Relaxed point defects in SrSiO3 (C2/c)

Each is one defect in a periodic cell, named by the atoms that it adds and removes. Nearby atoms may have rearranged, and its site needn't be the most stable one. Unless it was free, the lattice is the bulk crystal's, which may come from another functional.

One interstitial Co atom (CoO54Si18Sr18, charge +2, atomic moments summing to 2.9 μB), loosely relaxed in r2SCAN:
91
Lattice="-4.0086 0 10.1278 12.3456 0 -0.0034 6.1728 10.7283 -0.0017" pbc="T T T"
Sr 5.143 5.348 0.016
Sr 9.259 5.358 0.01
O 13.471 10.026 1.043
O 5.21 3.161 1.147
O 7.334 6.5 1.062
O 15.319 6.531 1.131
O 11.355 6.657 1.102
Co 1.048 0.647 1.223
O 1.174 2.571 1.226
O 9.097 2.9 1.192
O 8.811 10.3 1.326
O 17.857 10.482 1.27
O 12.697 4.83 2.382
O 16.279 8.604 2.367
O 11.233 9.834 2.369
O 6.493 1.338 2.501
O 11.306 2.583 2.536
O 10.046 4.904 2.548
Si 11.388 5.894 2.499
O 5.175 6.26 2.522
Si 6.738 6.843 2.508
Si 3.648 6.938 2.522
O 6.563 8.509 2.539
Si 12.831 10.408 2.454
O 3.854 1.451 2.574
Si 5.224 2.415 2.561
Si 12.844 3.197 2.573
Si 9.772 3.259 2.596
Si 5.273 9.546 2.588
Si 9.761 10.546 2.631
O 7.398 6.44 3.894
O 11.474 6.616 3.913
O 13.435 9.983 3.866
O 1.146 2.877 3.984
O 9.184 2.904 4.031
O 5.276 3.136 3.972
O 3.015 6.655 3.956
O 5.214 10.233 4.013
O 9.226 10.148 4.07
Sr 11.42 8.831 5.022
Sr 7.247 1.786 5.105
Sr 3.12 1.896 5.145
Sr 5.278 5.324 5.061
Sr 1.114 5.39 5.069
Sr 9.284 5.4 5.064
Sr 7.281 8.919 5.098
Sr 15.405 9.031 5.068
Sr -0.958 1.703 5.154
O 5.33 0.682 6.149
O 11.502 4.221 6.143
O 9.322 7.588 6.147
O 5.355 7.784 6.114
O 3.162 4.1 6.161
O 13.3 7.819 6.226
O 0.948 0.675 6.265
O 7.148 4.233 6.254
O 9.33 0.412 6.354
Si 4.706 0.268 7.549
Si 4.742 7.445 7.539
Si 9.353 8.332 7.548
O 10.675 9.342 7.525
Si 1.632 0.27 7.638
O 3.169 0.917 7.605
Si 10.892 3.902 7.575
O 9.351 4.536 7.622
Si 3.185 4.789 7.597
O 1.856 5.804 7.637
O 4.518 5.795 7.611
Si 1.634 7.456 7.618
O 3.189 8.078 7.557
O 8.029 9.344 7.592
Si 9.35 1.208 7.73
O -1.679 2.239 7.672
O 8.029 2.226 7.693
Si 7.813 3.889 7.654
O 5.332 0.591 8.985
O 3.203 4.018 8.991
O -0.781 4.291 8.98
O 9.381 7.612 8.973
O 5.378 7.85 8.954
O 1.049 0.597 9.093
O 7.206 4.242 9.094
O 1.068 7.85 9.066
O -2.971 0.519 9.198
Sr 6.993 1.866 10.037
Sr -0.638 2.004 10.031
Sr 3.278 8.778 10.009
Sr 3.225 1.835 10.119
Sr 9.426 5.481 10.093
Sr 7.348 8.816 10.087
Sr 11.368 8.884 10.06
